Relaxed surfaces of TaN3Mo4 (P-6m2)

Miller indices refer to the conventional cell with roughly a = 2.9 Å, c = 12.9 Å. A slab's termination, or an adsorbate's site, needn't be the most stable one. Unless it was free, the lattice is the bulk crystal's, which may come from another functional.

A (0001) slab (8 Mo, 6 N and 2 Ta atoms), relaxed in r2SCAN:
16
Lattice="2.8776 0 0 0 4.9842 0 0 0 27.9752" pbc="T T F"
N 0 0.201 7.824
Mo 1.439 4.239 8.745
Mo 0 1.77 8.938
Mo 1.439 2.389 11.147
Mo 0 4.92 11.125
N 0 1.583 12.539
N 1.439 4.081 12.55
Ta 1.439 2.412 13.991
Ta 0 4.904 13.984
N 0 1.589 15.425
N 1.439 4.075 15.436
Mo 0 4.881 16.829
Mo 1.439 2.428 16.85
Mo 1.439 4.262 19.038
Mo 0 1.747 19.23
N 1.439 2.693 20.151

A (0001) slab (4 Mo, 3 N and 1 Ta atoms), relaxed in r2SCAN with the first 4 atoms held:
8
Lattice="2.8776 0 0 -1.4388 2.4921 0 0 0 26.5812" pbc="T T F"
Mo 0 0 11.138
N 0 1.661 12.542
Ta 0 0 13.988
N 0 1.661 15.434
N 0 0 7.81
Mo 0 1.661 8.791
Mo 0 0 16.852
Mo 0 1.661 19.115

A (10-10) slab (20 Mo, 15 N and 5 Ta atoms), relaxed in r2SCAN with the first 16 atoms held:
40
Lattice="2.8776 0 0 0 13.0752 0 0 0 25.699" pbc="T T F"
N 0 1.446 10.773
Mo 0 5.144 10.773
Mo 0 7.932 10.773
N 0 11.629 10.773
Ta 0 0 12.434
Mo 0 2.85 12.434
N 0 6.538 12.434
Mo 0 10.226 12.434
N 1.439 1.446 13.265
Mo 1.439 5.144 13.265
Mo 1.439 7.932 13.265
N 1.439 11.629 13.265
Ta 1.439 0 14.926
Mo 1.439 2.85 14.926
N 1.439 6.538 14.926
Mo 1.439 10.226 14.926
Ta 0 0 7.436
Mo 0 2.861 7.565
Mo 0 10.214 7.565
N 0 6.538 7.691
N 1.439 1.41 8.267
Mo 1.439 5.165 8.291
Mo 1.439 7.91 8.291
N 1.439 11.665 8.267
Ta 1.439 0 9.935
Mo 1.439 2.827 9.922
Mo 1.439 10.248 9.922
N 1.439 6.538 10.011
N 0 1.419 15.741
Mo 0 5.14 15.734
Mo 0 7.935 15.734
N 0 11.656 15.741
Mo 0 2.8 17.418
N 0 6.538 17.376
Mo 0 10.275 17.418
Ta 0 0 17.511
N 1.439 1.456 18.088
Mo 1.439 5.112 18.056
Mo 1.439 7.963 18.056
N 1.439 11.619 18.088

A (10-11) slab (20 Mo, 15 N and 5 Ta atoms), relaxed in r2SCAN with the first 14 atoms held:
40
Lattice="2.8776 0 0 1.4388 13.3106 0 0 0 26.9931" pbc="T T F"
Mo 2.878 4.431 11.677
Mo 1.439 9.578 11.813
Mo 2.878 7.169 12.199
Ta 1.439 12.377 12.346
Mo 2.878 1.866 12.88
N 2.878 10.802 12.891
N 1.439 0.332 13.433
N 2.878 5.489 13.57
Mo 1.439 3.964 14.125
Mo 2.878 9.112 14.261
Mo 1.439 6.703 14.647
Ta 2.878 11.911 14.794
Mo 1.439 1.399 15.328
N 1.439 10.335 15.339
Ta 1.439 13.199 7.523
N 2.878 11.824 8.017
Mo 2.878 2.789 8.133
N 1.439 1.214 8.482
N 2.878 6.414 8.907
Mo 1.439 4.962 9.24
Mo 2.878 10.06 9.387
Mo 1.439 7.662 9.757
Ta 2.878 12.838 9.908
Mo 1.439 2.31 10.41
N 1.439 11.267 10.467
N 2.878 0.795 10.984
N 1.439 5.934 11.182
N 1.439 13.148 15.863
N 1.439 5.022 15.995
Mo 2.878 3.509 16.556
Mo 1.439 8.689 16.664
Mo 2.878 6.256 17.053
Ta 1.439 11.437 17.349
Mo 2.878 0.898 17.763
N 2.878 9.838 17.781
N 2.878 12.743 18.175
N 2.878 4.587 18.438
Mo 1.439 3.082 18.821
Mo 2.878 8.014 18.976
Mo 1.439 5.997 19.395

A (10-12) slab (20 Mo, 15 N and 5 Ta atoms), relaxed in r2SCAN with the first 16 atoms held:
40
Lattice="2.8776 0 0 0 13.993 0 0 0 25.5282" pbc="T T F"
Mo 1.439 1.775 10.794
N 0 0.168 11.07
Mo 1.439 7.116 11.051
Mo 0 9.555 11.092
N 1.439 5.221 12.107
Ta 0 12.218 12.107
Mo 0 3.623 12.387
N 1.439 10.571 12.368
Mo 0 0.887 13.122
Mo 0 6.228 13.38
Mo 1.439 8.667 13.421
N 1.439 13.273 13.398
N 0 4.334 14.436
Ta 1.439 11.33 14.436
Mo 1.439 2.735 14.716
N 0 9.683 14.697
Ta 0 13.877 7.489
N 1.439 6.885 7.685
N 1.439 12.447 7.743
Mo 0 5.4 7.876
Mo 0 2.767 8.508
N 1.439 1.072 8.591
Mo 0 8.016 8.714
Mo 1.439 10.454 8.796
N 0 6.037 9.83
Ta 1.439 13.128 9.776
Mo 1.439 4.469 10.086
N 0 11.476 10.059
Mo 1.439 0.012 15.423
Mo 1.439 5.341 15.721
Mo 0 7.836 15.72
N 0 12.384 15.711
N 1.439 3.393 16.806
Ta 0 10.426 16.88
Mo 0 1.765 16.961
N 1.439 8.778 17.019
Mo 0 13.123 17.642
Mo 1.439 6.705 17.802
N 1.439 11.6 17.88
Mo 0 4.558 17.972

A (10-13) slab (20 Mo, 15 N and 5 Ta atoms), relaxed in r2SCAN with the first 15 atoms held:
40
Lattice="2.8776 0 0 1.4388 15.0618 0 0 0 24.9924" pbc="T T F"
Mo 1.439 4.053 10.724
N 2.878 5.675 10.695
Mo 1.439 1.237 11.028
N 1.439 14.668 11.052
N 2.878 10.92 11.78
Ta 1.439 12.588 11.777
Mo 1.439 6.473 12.108
Mo 2.878 8.877 12.526
Mo 2.878 2.816 12.888
N 1.439 4.438 12.859
Mo 0 0 13.191
N 2.878 13.431 13.216
N 1.439 9.683 13.944
Ta 2.878 11.351 13.94
Mo 2.878 5.236 14.272
N 2.878 13.519 7.484
Ta 1.439 14.963 7.476
Mo 1.439 9.063 8.062
Mo 2.878 11.398 8.192
Mo 2.878 5.272 8.647
N 1.439 6.979 8.552
N 1.439 0.908 8.754
Mo 2.878 2.601 8.924
N 1.439 12.194 9.633
Ta 2.878 13.855 9.613
Mo 2.878 7.665 9.964
Mo 1.439 10.138 10.291
Mo 1.439 7.696 14.66
Mo 1.439 1.584 15.007
N 2.878 3.206 14.988
Mo 2.878 13.852 15.313
N 1.439 12.205 15.362
N 2.878 8.417 16.107
Ta 1.439 10.076 16.219
Mo 1.439 3.956 16.411
Mo 2.878 6.269 16.546
N 1.439 1.886 17.049
Mo 2.878 0.414 17.07
N 2.878 11.087 17.387
Mo 1.439 12.631 17.378

A (20-21) slab (36 Mo, 27 N and 9 Ta atoms), relaxed in r2SCAN with the first 28 atoms held:
72
Lattice="2.8776 0 0 1.4388 26.269 0 0 0 26.4077" pbc="T T F"
N 2.878 11.262 11.241
N 1.439 19.288 11.171
N 2.878 14.14 11.515
Mo 1.439 22.959 11.521
Ta 1.439 25.796 11.791
Mo 2.878 17.821 11.866
Mo 2.878 2.364 12.062
Mo 2.878 20.597 12.13
N 2.878 6.035 12.412
N 2.878 24.278 12.481
N 1.439 0.888 12.756
Mo 2.878 9.707 12.762
Ta 2.878 12.543 13.032
Mo 1.439 4.569 13.106
Mo 2.878 15.38 13.302
Mo 1.439 7.344 13.371
N 1.439 11.025 13.722
N 2.878 19.052 13.652
N 1.439 13.904 13.996
Mo 2.878 22.723 14.002
Mo 1.439 17.585 14.347
Ta 2.878 25.56 14.272
Mo 1.439 2.127 14.543
Mo 1.439 20.36 14.611
N 1.439 5.799 14.893
N 1.439 24.042 14.962
N 2.878 0.651 15.236
Mo 1.439 9.47 15.242
N 2.878 6.415 7.709
Mo 2.878 10.127 7.915
Ta 2.878 13.004 8.052
Mo 1.439 5.03 8.294
Mo 1.439 7.758 8.405
Mo 2.878 15.835 8.434
N 1.439 11.523 8.743
N 2.878 19.491 8.892
N 1.439 14.33 9.015
Mo 2.878 23.159 9.164
Ta 2.878 26.004 9.309
Mo 1.439 18.062 9.365
Mo 1.439 2.694 9.593
Mo 1.439 20.795 9.63
N 1.439 6.202 10.005
N 1.439 24.536 10.008
N 2.878 1.103 10.168
Mo 1.439 9.954 10.263
Ta 1.439 12.774 10.541
Mo 2.878 4.765 10.676
Mo 1.439 15.596 10.79
Mo 2.878 7.575 10.874
Ta 1.439 12.309 15.525
Mo 2.878 4.34 15.569
Mo 1.439 15.147 15.75
Mo 2.878 7.123 15.828
N 2.878 10.832 16.198
N 1.439 18.776 16.205
N 2.878 13.68 16.464
Mo 1.439 22.569 16.51
Mo 2.878 17.232 16.78
Mo 2.878 20.181 16.891
Ta 1.439 25.342 16.853
Mo 2.878 1.867 17.025
N 2.878 5.581 17.336
N 2.878 23.834 17.297
N 1.439 0.46 17.568
Mo 2.878 9.312 17.741
Mo 1.439 4.104 17.886
Mo 1.439 6.947 18.139
Ta 2.878 12.103 18.104
Mo 2.878 14.906 18.123
N 1.439 10.605 18.537
N 1.439 13.528 18.77
